Relaxed structures: amorphous Al62Sr33Si5 oxide

A learned potential made each cell by melting and quenching, and DFT then relaxed it at 0 K.

A cell of the glass, with its volume free (Al26O57Si2Sr14), relaxed in r2SCAN+rVV10:
99
Lattice="11.0995 0 0 0 11.0995 0 0 0 11.0995" pbc="T T T"
O 2.345 10.28 0.041
O 1.191 5.515 0.245
Sr 5.106 9.969 0.188
O 4.012 1.293 0.437
Al 4.275 5.96 0.432
Al 1.593 7.303 0.394
O 10.244 2.405 0.645
Sr 8.469 0.447 0.654
Al 8.983 3.598 0.829
O 3.286 7.448 0.896
O 7.823 7.356 0.939
Al 0.804 10.165 0.928
O 3.77 4.333 1.027
O 0.418 8.382 1.119
Sr 1.518 3.316 1.367
O 7.642 2.758 1.535
O 9.551 5.001 1.784
O 5.513 5.743 1.974
Al 6.578 7.086 2.131
Al 4.471 1.454 2.154
O 5.634 0.164 2.272
O 5.231 8.32 2.457
O 7.962 10.164 2.55
O 0.637 11.04 2.458
Al 4.616 4.369 2.562
Al 3.425 8.167 2.573
O 5.44 2.853 2.699
Sr 9.434 8.302 2.822
O 2.934 1.661 3.104
O 2.944 9.714 3.207
Al 7.377 2.827 3.332
O 0.763 4.561 3.337
Al 10.127 4.586 3.397
O 2.419 7.021 3.376
Si 6.808 10.956 3.392
Al 2.046 0.098 3.51
O 9.272 3.083 3.743
O 7.282 7.439 3.692
O 3.459 4.353 3.888
O 7.485 1.188 3.974
Al 2.035 5.485 4.064
Al 5.889 8.472 4.146
Sr 10.048 0.667 4.467
O 6.148 10.093 4.599
Al 3.317 2.666 4.665
O 7.153 3.901 4.809
O 10.038 9.252 4.777
O 9.599 5.376 4.91
O 1.618 0.302 5.196
O 5.021 7.49 5.238
Sr 1.336 8.598 5.178
O 4.606 1.762 5.285
Al 8.852 3.781 5.524
O 1.636 5.962 5.716
Sr 7.266 6.358 5.84
O 2.539 3.338 6.113
O 9.784 2.466 6.276
Al 9.54 9.257 6.473
Sr 3.985 10.982 6.582
Sr 5.789 3.157 6.733
Al 4.189 7.484 6.748
Al 2.456 4.913 6.848
O 7.973 8.52 6.898
O 9.647 10.943 6.9
O 2.988 8.684 6.95
Sr 10.591 6.025 7.086
O 8.435 4.606 7.201
O 10.859 8.325 7.164
O 3.969 5.749 7.262
Sr 1.143 1.916 7.452
Al 9.203 1.383 7.554
O 7.503 1.591 7.88
O 5.99 10.478 7.942
O 5.544 7.552 7.962
Al 6.774 8.912 8.112
O 1.367 4.753 8.242
O 2.62 0.321 8.624
O 5.038 1.785 8.578
Si 6.314 0.804 8.692
O 6.139 4.676 8.744
Sr 1.238 9.428 8.677
O 10.244 1.699 8.899
Al 7.893 4.854 8.859
Al 4.999 6.014 8.853
O 8.271 6.55 9.255
Al 1.859 5.602 9.67
O 1.341 7.31 9.722
O 3.586 5.579 9.865
O 7.027 8.985 9.857
O 6.65 0.654 10.274
Al 2.744 0.762 10.326
O 8.5 4.164 10.342
Al 10.95 1.479 10.439
O 1.512 1.997 10.43
Al 7.206 7.37 10.39
O 5.626 6.635 10.545
Sr 5.733 3.003 10.722
O 10.734 10.869 10.907
Sr 9.954 6.362 10.988

A cell of the glass, with its volume free (Al26O57Si2Sr14), relaxed in r2SCAN+rVV10:
99
Lattice="11.0202 0 0 0 11.0202 0 0 0 11.0202" pbc="T T T"
Al 9.83 0.072 0.035
O 9.114 4.247 0.211
O 2.993 2.441 0.305
Al 10.564 3.287 0.368
O 0.616 6.772 0.422
Al 3.699 0.775 0.624
O 9.858 1.718 0.605
O 3.789 5.359 0.649
O 2.693 10.418 0.85
O 5.924 7.214 0.974
Sr 6.151 9.863 1.003
O 10.562 9.916 1.115
Al 3.873 3.72 1.167
O 5.561 3.186 1.355
O 0.64 4.057 1.576
O 8.415 8.152 1.646
Al 0.607 5.888 1.932
O 4.555 0.878 2.273
Al 7.068 7.29 2.317
O 7.147 1.432 2.441
Al 9.539 9.257 2.409
Si 5.659 2.064 2.539
Sr 8.613 3.906 2.672
O 3.189 3.479 2.768
O 10.069 5.861 2.752
Sr 4.11 6.853 2.899
Al 1.43 3.248 2.957
Sr 1.347 10.365 2.975
O 7.046 5.698 3.076
O 1.768 6.48 3.092
O 6.186 8.522 3.248
O 1.003 1.629 3.282
O 8.889 10.481 3.473
O 10.625 8.518 3.591
Al 8.012 0.868 3.939
O 5.413 2.722 4.028
Al 10.143 6.913 4.121
Al 3.882 3.557 4.414
O 1.112 4.227 4.376
O 8.772 2.327 4.503
O 3.692 5.237 4.679
Al 1.87 5.835 4.792
Al 7.287 5.929 4.816
O 8.557 7.148 4.824
Sr 4.233 0.57 4.985
Al 6.072 8.5 4.997
O 5.773 6.764 5.233
O 6.901 0.449 5.258
Sr 10.99 2.257 5.338
O 4.656 9.357 5.423
O 2.143 10.203 5.37
O 2.888 7.279 5.528
O 0.166 6.541 5.551
O 3.154 2.637 5.723
Sr 9.514 9.325 5.73
O 7.554 4.874 6.118
Al 3.097 8.915 6.116
Al 4.299 6.204 6.167
O 7.139 8.965 6.317
Sr 7.218 2.684 6.517
O 10.39 0.294 6.654
O 1.884 5.266 6.807
Al 6.652 10.585 6.777
O 4.526 4.559 6.98
Al 2.739 3.714 7.082
Si 0.459 6.097 7.128
O 5.274 0.425 7.397
Sr 1.606 0.126 7.512
O 1.25 2.708 7.641
O 4.745 7.167 7.579
Sr 7.159 6.784 7.746
O 10.478 4.966 7.769
O 3.078 9.263 7.899
O 7.971 10.876 8.007
Al 9.595 0.608 8.147
O 0.679 7.264 8.191
O 9.354 2.359 8.323
Al 10.787 3.37 8.39
Al 4.962 4.223 8.657
Al 4.426 8.445 8.707
O 5.754 2.673 8.828
Al 4.841 1.104 8.945
O 3.199 3.897 8.933
O 3.07 1.157 9.078
O 8.582 8.162 9.119
O 5.966 9.182 9.24
Al 7.685 9.616 9.311
O 10.631 10.983 9.452
O 5.771 5.435 9.61
Al 2.262 2.582 9.663
Sr 2.033 5.911 9.754
O 0.629 3.333 9.981
O 3.778 7.612 10.151
Sr 1.35 9.062 10.427
O 5.175 0.655 10.638
Sr 7.457 2.33 10.658
O 8.113 10.679 10.706
Al 4.943 6.425 10.809
Sr 9.288 6.698 10.84

A cell of the glass, with its volume free (Al26O57Si2Sr14), relaxed in r2SCAN+rVV10:
99
Lattice="10.9956 0 0 0 10.9956 0 0 0 10.9956" pbc="T T T"
O 7.804 1.744 0.115
O 3.505 0.357 0.273
O 0.141 0.623 0.373
Sr 4.055 6.797 0.616
O 0.854 6.64 0.852
Al 0.349 4.977 1.038
O 6.76 6.225 1.077
Al 10.74 7.999 1.121
Sr 1.898 2.028 1.239
O 9.587 4.776 1.219
O 6.197 10.894 1.19
Si 7.637 0.679 1.294
Al 6.152 4.551 1.316
O 9.103 7.411 1.337
O 8.803 10.543 1.434
Al 4.418 10.626 1.614
O 4.589 8.851 1.681
Al 10.48 10.889 1.85
Al 8.358 5.889 2.002
O 4.608 4.521 2.176
Sr 7.03 8.687 2.26
O 0.235 9.312 2.265
O 1.04 4.047 2.361
O 7.385 4.306 2.613
O 7.652 1.479 2.721
O 4.731 1.203 2.913
O 10.926 1.211 2.893
O 3.073 10.322 2.897
O 3.764 6.787 2.995
Sr 9.476 3.115 3.294
Al 3.79 8.571 3.346
Si 4.247 5.361 3.542
Al 6.241 1.596 3.731
O 8.124 6.419 3.69
Al 3.356 0.696 3.923
O 2.135 1.953 3.918
Al 1.699 3.676 3.917
Al 0.836 8.923 3.924
O 8.566 9.299 4.148
O 10.824 7.516 4.261
O 5.274 8.892 4.31
O 3.054 4.647 4.411
Al 7.031 4.642 4.404
O 5.528 5.561 4.523
Al 9.114 7.65 4.5
O 2.399 8.328 4.476
Al 0.392 1.034 4.618
O 6.378 2.986 4.726
O 6.659 0.302 4.94
O 0.768 10.355 4.916
O 9.552 1.083 5.101
O 0.398 3.953 5.068
Al 8.376 10.722 5.114
O 3.957 0.27 5.503
Al 5.369 10.182 5.477
Sr 1.442 6.311 5.676
O 8.105 4.591 5.857
O 8.602 7.418 6.131
Sr 6.227 7.166 6.189
O 1.048 1.629 6.26
Sr 7.565 2.196 6.703
Al 0.467 3.213 6.69
Sr 2.548 9.421 6.757
O 8.262 10.567 6.879
Sr 3.59 2.241 7.011
O 5.324 9.278 6.964
Sr 10.695 10.857 7.138
O 2.927 7.097 7.347
O 0.204 8.428 7.298
Al 8.989 4.748 7.392
O 9.91 3.214 7.495
Al 9.621 7.715 7.467
O 1.687 4.02 7.668
O 5.659 2.834 8.092
O 9.97 6.063 8.073
O 5.588 5.825 8.268
O 3.96 10.98 8.534
Al 4.037 6.591 8.562
Al 8.109 10.1 8.586
O 8.532 8.408 8.661
Al 5.097 9.608 8.681
O 7.915 4.409 8.771
Al 6.148 4.287 8.936
O 1.31 10.738 9.052
O 9.475 0.058 9.227
Sr 1.044 7.085 9.227
O 6.547 10.373 9.273
Al 2.135 3.976 9.385
O 4.438 8.121 9.428
O 2.77 2.316 9.582
O 3.076 5.489 9.633
Al 2.75 0.515 9.667
Sr 9.641 2.693 10.021
Sr 8.163 6.589 10.064
Al 10.893 10.455 10.084
Sr 5.562 1.51 10.162
O 0.817 4.032 10.587
O 10.874 8.797 10.567
O 5.863 4.019 10.677

A cell of the glass, with its volume free (Al26O57Si2Sr14), relaxed in r2SCAN+rVV10:
99
Lattice="11.0635 0 0 0 11.0635 0 0 0 11.0635" pbc="T T T"
O 1.445 7.392 0.094
Al 8.725 8.594 0.213
Al 3.141 8.062 0.448
O 10.347 9.145 0.553
O 2.36 9.744 0.595
O 1.618 1.602 0.706
Al 0.005 2.195 0.675
O 7.871 3.588 0.741
O 4.734 9.063 0.687
Al 3.882 10.657 0.765
Sr 5.892 2.343 1.124
O 4.121 4.236 1.105
Al 0.18 7.795 1.253
O 10.469 6.211 1.454
O 7.975 8.001 1.631
O 0.343 3.614 1.687
O 5.907 6.228 1.721
O 10.203 1.305 1.889
O 3.381 7.136 2.09
Al 4.403 5.605 2.231
Sr 8.412 10.767 2.181
O 3.573 0.526 2.257
Sr 1.198 10.768 2.38
O 6.271 0.417 2.497
Al 0.178 5.113 2.547
Sr 8.033 5.583 2.451
Sr 2.708 2.903 2.749
O 0.741 8.29 2.851
Sr 5.847 8.448 2.864
Al 10.436 2.522 3.215
Al 2.112 7.29 3.329
O 1.583 5.603 3.4
Al 4.836 0.537 3.474
O 10.188 4.309 3.737
O 4.253 4.833 3.826
O 0.824 1.888 3.976
O 9.037 1.953 4.145
O 4.69 2.146 4.177
O 6.989 3.905 4.383
O 4.643 10.123 4.365
O 8.519 10.114 4.498
Al 5.287 3.707 4.728
O 2.724 7.863 4.844
O 1.882 10.49 4.757
O 8.933 6.457 4.916
O 6.256 7.486 4.991
Al 8.916 0.542 5.229
Al 8.1 2.956 5.276
Al 10.07 5.207 5.258
Sr 10.517 8.744 5.311
Al 3.265 9.489 5.328
Al 1.021 0.815 5.365
O 10.478 0.334 5.944
Sr 2.92 5.684 5.875
Al 7.547 6.894 5.915
O 0.343 6.037 6.004
Sr 6.462 9.725 6.001
O 7.767 1.476 6.274
O 9.252 3.955 6.264
O 5.088 3.965 6.486
O 1.693 1.788 6.672
O 4.224 9.348 6.795
O 8.143 8.246 6.876
O 7.272 5.653 7.276
O 1.643 10.307 7.443
Al 5.588 5.146 7.71
O 4.498 6.477 7.689
Al 0.195 6.59 7.663
Si 2.199 0.7 7.773
Al 8.707 4.737 7.825
O 10.655 8.222 7.873
O 3.814 0.67 8.034
Sr 10.152 1.613 8.03
Sr 5.84 2.085 8.123
O 1.791 6.483 8.343
Al 8.991 8.579 8.321
Al 4.332 10.029 8.362
O 10.162 5.462 8.451
O 8.162 3.384 8.711
O 6.101 10.418 8.739
O 8.787 10.379 8.68
Al 3.351 7.118 8.803
O 1.503 1.113 9.203
O 5.391 4.362 9.313
O 3.494 8.793 9.344
Sr 0.978 9.484 9.617
Si 7.466 10.777 9.612
O 8.491 7.746 9.771
O 7.471 1.304 10.024
O 2.694 3.591 9.977
O 10.187 2.589 10.309
Al 2.627 1.861 10.375
Al 8.425 2.863 10.361
Al 4.036 4.635 10.433
Sr 0.673 5.13 10.361
O 3.796 6.435 10.422
O 4.149 0.994 10.728
Sr 6.172 7.357 10.691
O 7.607 9.967 10.991

A cell of the glass, with its volume free (Al26O57Si2Sr14), relaxed in r2SCAN+rVV10:
99
Lattice="11.1952 0 0 0 11.1952 0 0 0 11.1952" pbc="T T T"
O 10.78 8.818 0.194
O 0.875 4.315 0.35
Sr 1.282 6.957 0.416
O 8.412 10.308 0.382
Sr 4.919 4.665 0.51
Si 1.688 2.915 0.647
Al 9.052 8.649 0.555
O 5.871 2.346 0.766
Sr 6.139 11.056 0.772
Al 9.372 0.471 0.913
O 3.225 2.883 1.029
O 1.552 10.745 1.098
Al 3.21 10.066 1.218
O 8.638 1.976 1.286
O 2.986 8.377 1.45
O 2.948 5.654 1.679
O 5.475 6.806 1.68
O 0.809 2.235 1.853
Al 7.131 2.569 1.923
Al 3.884 7.096 2.189
O 8.718 8.221 2.185
O 10.317 0.165 2.416
Al 0.842 0.544 2.366
Sr 10.199 3.973 2.586
O 4.164 10.717 2.558
O 7.401 4.187 2.727
O 0.503 6.193 2.987
Al 2.132 5.554 3.225
Sr 3.742 1.965 3.343
Sr 7.048 6.727 3.301
O 6.466 1.872 3.49
Al 9.383 8.92 3.632
O 1.535 0.386 3.917
O 3.326 6.747 3.909
Al 9.651 0.503 4.048
O 11.14 9.043 4.01
O 8.515 10.365 4.1
O 9.27 2.183 4.209
Al 6.593 3.498 4.203
Al 4.019 10.072 4.189
O 2.22 4.181 4.259
Al 11.158 7.199 4.348
O 5.003 4.053 4.5
O 9.391 7.373 4.517
O 5.417 9.005 4.608
O 2.545 9.234 4.567
Al 1.009 10.199 4.951
O 10.204 4.664 5.101
O 4.289 0.252 5.221
Al 2.745 7.647 5.323
Al 3.567 4.209 5.421
Sr 6.701 11.165 5.413
O 10.596 0.258 5.526
Al 9.145 3.364 5.463
O 7.505 3.888 5.655
O 1.127 6.998 5.67
O 6.315 6.801 5.819
O 3.182 2.623 6.116
Si 5.506 8.177 6.072
Sr 0.924 3.785 6.364
Sr 8.58 6.304 6.375
O 3.944 7.983 6.567
Al 3.983 1.191 6.66
O 1.154 9.858 6.697
O 3.433 5.216 6.828
Al 9.944 0.924 7.001
O 9.673 2.742 7.062
O 5.613 1.6 7.236
O 6.2 9.148 7.184
O 8.337 0.393 7.482
Sr 5.846 4.248 7.543
O 3.107 0.394 7.971
Sr 0.73 7.758 8.045
Al 1.495 10.919 7.998
O 9.499 7.728 8.064
O 0.134 0.922 8.152
Al 6.912 1.156 8.361
Al 8.907 3.487 8.599
O 1.369 4.599 8.577
O 8.519 5.184 8.592
Al 3.021 5.339 8.585
Sr 7.957 9.497 8.848
O 7.422 2.72 8.891
Sr 4.079 9.214 8.952
O 2.74 6.938 9.295
O 4.249 4.328 9.373
Al 9.19 6.644 9.41
O 1.355 9.925 9.446
O 6.306 0.033 9.513
O 10.312 3.182 9.646
Al 0.026 1.673 9.747
Al 0.265 4.557 9.901
O 10.717 6.103 10.047
Sr 4.132 1.713 10.059
O 1.567 2.091 10.408
O 8.289 7.625 10.54
O 10.604 0.44 10.812
Al 0.516 10.197 10.945
O 4.028 10.54 10.978

A cell of the glass, with its volume free (Al26O58Si3Sr13), relaxed in r2SCAN+rVV10:
100
Lattice="11.0312 0 0 0 11.0312 0 0 0 11.0312" pbc="T T T"
O 9.328 1.815 0.249
Al 7.51 2.333 0.208
O 5.659 2.809 0.174
O 4.139 7.618 0.155
Al 3.932 9.341 0.246
O 1.837 0.854 0.393
Sr 9.005 6.189 0.45
O 2.107 9.08 0.487
Al 1.85 7.283 0.771
Al 10.192 3.216 0.896
O 6.915 10.507 0.881
O 3.216 2.97 1.302
Al 7.321 8.815 1.314
Sr 4.49 5.07 1.391
O 0.157 7.338 1.387
Si 1.939 2.04 1.539
O 8.997 8.97 1.748
O 3.954 10.34 1.681
O 0.541 2.768 1.872
O 0.222 10.317 1.925
Al 2.051 10.425 1.867
O 7.413 2.331 2.047
O 9.332 4.229 2.042
O 2.429 6.251 2.075
Sr 5.11 1.452 2.347
Al 10.607 8.727 2.306
O 6.733 5.229 2.526
Sr 8.996 0.385 2.557
O 2.298 1.038 2.78
Al 7.804 3.883 2.812
O 6.618 8.161 2.76
Sr 0.34 5.089 3.124
Al 6.359 6.614 3.535
O 4.617 6.665 3.615
Al 2.973 6.316 3.721
O 2.163 9.794 3.658
Sr 4.622 9.203 3.8
O 10.703 8.651 4.118
O 2.703 4.693 4.302
O 9.377 6.149 4.292
Al 2.219 0.502 4.468
O 7.892 3.686 4.602
O 6.538 1.154 4.654
O 1.959 7.26 4.716
O 9.453 1.29 4.831
Al 1.311 8.885 4.895
O 3.875 0.239 4.989
O 1.85 2.287 4.951
O 10.604 3.78 5.022
Al 9.672 7.632 5.137
O 4.474 2.92 5.216
Al 7.926 2.033 5.263
Si 2.937 3.452 5.298
Al 9.172 4.738 5.333
O 6.682 6.561 5.282
Al 11.011 2.084 5.444
O 0.728 0.243 5.472
Al 5.079 1.282 5.645
O 8.309 8.573 5.745
O 5.707 8.987 5.914
Si 6.868 7.926 6.178
O 1.923 9.279 6.541
O 10.585 7.358 6.589
O 2.645 3.892 6.846
O 7.984 1.933 7.042
O 8.858 5.124 7.012
Sr 1.825 6.552 7.003
Sr 8.963 10.581 7.003
Sr 5.398 5.348 7.088
O 0.114 2.275 7.215
Al 1.187 10.814 7.167
O 5.372 0.883 7.331
Sr 4.196 9.661 7.583
O 6.813 7.403 7.74
Al 1.732 2.613 7.779
Al 9.875 6.339 7.823
O 2.391 0.932 7.858
Al 6.593 1.827 8.098
O 3.843 7.116 8.135
O 10.913 10.483 8.237
O 5.954 3.414 8.363
O 0.209 5.371 8.385
Sr 9.482 3.355 8.598
O 7.59 9.749 8.999
O 9.145 7.127 9.184
Al 7.632 8 9.214
O 1.9 3.326 9.375
O 7.066 1.24 9.728
Al 1.074 4.813 9.8
Al 3.853 6.623 9.781
Sr 3.7 1.713 9.965
Al 6.103 4.024 9.986
O 4.98 5.317 9.999
O 4.804 10.268 10.017
Al 6.584 10.596 10.171
O 2.127 6.173 10.346
O 7.807 3.987 10.451
Sr 10.85 10.71 10.537
O 10.746 4.412 10.805
O 7.161 7.819 10.904
